Relaxed crystal structures

Mg2Ti3N5 (R-3m), relaxed in r2SCAN:
{"group": "R-3m", "cell": {"a": 3.002, "c": 37.279}, "sites": [["Ti", "3a", 0, 0, 0], ["Ti", "6c", 0, 0, 0.2], ["Mg", "6c", 0, 0, 0.3999], ["N", "6c", 0, 0, 0.1029], ["N", "6c", 0, 0, 0.3026], ["N", "3b", 0, 0, 0.5]]}

Mg3Ti5N8 (R-3m), relaxed in r2SCAN:
{"group": "R-3m", "cell": {"a": 6.001, "c": 14.804}, "sites": [["Ti", "3a", 0, 0, 0], ["Ti", "3b", 0, 0, 0.5], ["Ti", "9d", 0.5, 0, 0.5], ["Mg", "9e", 0.5, 0, 0], ["N", "6c", 0, 0, 0.2432], ["N", "18h", 0.5027, 0.4973, 0.2474]]}

Mg7Ti9N16 (R-3m), relaxed in r2SCAN:
{"group": "R-3m", "cell": {"a": 6.021, "c": 29.621}, "sites": [["Ti", "3a", 0, 0, 0], ["Ti", "9e", 0.5, 0, 0], ["Ti", "6c", 0, 0, 0.2491], ["Ti", "9d", 0.5, 0, 0.5], ["Mg", "3b", 0, 0, 0.5], ["Mg", "18h", 0.4995, 0.5005, 0.2494], ["N", "6c", 0, 0, 0.1284], ["N", "6c", 0, 0, 0.3717], ["N", "18h", 0.5087, 0.4913, 0.1257], ["N", "18h", 0.4976, 0.5024, 0.3733]]}

Li3Ti5N8 (R-3m), relaxed in r2SCAN:
{"group": "R-3m", "cell": {"a": 5.947, "c": 14.614}, "sites": [["Ti", "3a", 0, 0, 0], ["Ti", "3b", 0, 0, 0.5], ["Ti", "9d", 0.5, 0, 0.5], ["Li", "9e", 0.5, 0, 0], ["N", "6c", 0, 0, 0.2391], ["N", "18h", 0.5041, 0.4959, 0.2457]]}

Mg7Ti9N16 (P2/m), relaxed in r2SCAN:
{"group": "P2/m", "cell": {"a": 6.035, "b": 6.021, "c": 8.526, "beta": 89.8}, "sites": [["Ti", "1a", 0, 0, 0], ["Ti", "1b", 0, 0.5, 0], ["Ti", "1c", 0, 0, 0.5], ["Ti", "1e", 0.5, 0.5, 0], ["Ti", "1g", 0.5, 0, 0.5], ["Ti", "4o", 0.7489, 0.2512, 0.2521], ["Mg", "1d", 0.5, 0, 0], ["Mg", "1f", 0, 0.5, 0.5], ["Mg", "1h", 0.5, 0.5, 0.5], ["Mg", "4o", 0.2516, 0.251, 0.2515], ["N", "4o", 0.245, 0.2537, 0.9959], ["N", "4o", 0.2492, 0.2371, 0.5066], ["N", "2m", 0.9914, 0, 0.2485], ["N", "2m", 0.5142, 0, 0.2563], ["N", "2n", 0.9873, 0.5, 0.2431], ["N", "2n", 0.5128, 0.5, 0.2426]]}

Mg7Ti9N16 (P-42m), relaxed in r2SCAN:
{"group": "P-42m", "cell": {"a": 5.999, "c": 8.562}, "sites": [["Ti", "1a", 0, 0, 0], ["Ti", "1b", 0.5, 0.5, 0.5], ["Ti", "1c", 0, 0, 0.5], ["Ti", "2e", 0.5, 0, 0], ["Ti", "4n", 0.2521, 0.2521, 0.7472], ["Mg", "1d", 0.5, 0.5, 0], ["Mg", "2f", 0.5, 0, 0.5], ["Mg", "4n", 0.2506, 0.2506, 0.2523], ["N", "2g", 0, 0, 0.2516], ["N", "2h", 0.5, 0.5, 0.2585], ["N", "4m", 0, 0.5, 0.2393], ["N", "4n", 0.2447, 0.2447, 0.9913], ["N", "4n", 0.2491, 0.2491, 0.5107]]}
